Relaxed structures from a DFT study of a free-standing (11-20) film of 6 cation layers cut from α (corundum, R-3c) Al2O3; indexed on a 4.8 × 4.8 × 13.0 Å cell, with 1 × (O replaced by 2 F) on each face per 36 Å² cell

They can include metastable forms, forms that only their symmetry keeps from distorting, and reference structures, such as a clean host or a free molecule. Many lattices were held, and may come from another functional. Learned potentials proposed many of the starting structures, and made any amorphous part.

A film (24 Al, 4 F and 34 O atoms), relaxed in r2SCAN+rVV10:
62
Lattice="5.1177 0 0 0.7097 6.946 0 0 0 28.6" pbc="T T F"
F 5.643 5.22 6.998
F 3.084 5.22 7.526
O 0.81 0.704 7.722
O 4.649 2.791 7.722
Al 4.546 4.487 8.29
Al 1.622 5.954 8.29
Al 4.271 1.113 8.456
Al 1.188 2.382 8.455
O 1.247 4.143 9.048
O 4.922 6.299 9.048
O 2.729 1.748 9.235
O 5.288 1.748 9.935
O 3.776 4.167 9.997
O 2.393 6.276 9.997
Al 1.971 4.526 10.706
Al 4.197 5.916 10.707
Al 1.627 1.004 10.77
Al 3.832 2.492 10.771
O 3.394 0.681 11.459
O 2.065 2.816 11.459
O 5.643 5.222 11.643
O 3.084 5.221 12.185
O 0.846 0.68 12.404
O 4.613 2.817 12.404
Al 4.174 1.035 13.115
Al 1.286 2.462 13.115
Al 4.526 4.524 13.11
Al 1.643 5.92 13.11
O 1.203 4.162 13.838
O 4.967 6.281 13.838
O 2.73 1.748 14.027
O 5.289 1.748 14.573
O 3.762 4.162 14.762
O 2.408 6.281 14.762
Al 1.615 1.035 15.485
Al 3.845 2.462 15.485
Al 1.968 4.524 15.49
Al 4.202 5.919 15.49
O 3.406 0.68 16.196
O 2.055 2.817 16.196
O 5.644 5.221 16.415
O 3.085 5.221 16.957
O 0.836 0.681 17.141
O 4.624 2.816 17.141
Al 4.187 1.004 17.829
Al 1.274 2.492 17.829
Al 4.531 4.526 17.893
Al 1.639 5.916 17.893
O 1.218 4.167 18.603
O 4.953 6.275 18.603
O 2.73 1.748 18.665
O 5.289 1.748 19.365
O 3.807 4.143 19.552
O 2.364 6.299 19.552
Al 1.713 1.113 20.145
Al 3.748 2.382 20.145
Al 1.989 4.487 20.309
Al 4.182 5.954 20.31
O 3.37 0.704 20.878
O 2.091 2.791 20.878
F 5.644 5.22 21.074
F 3.085 5.22 21.602
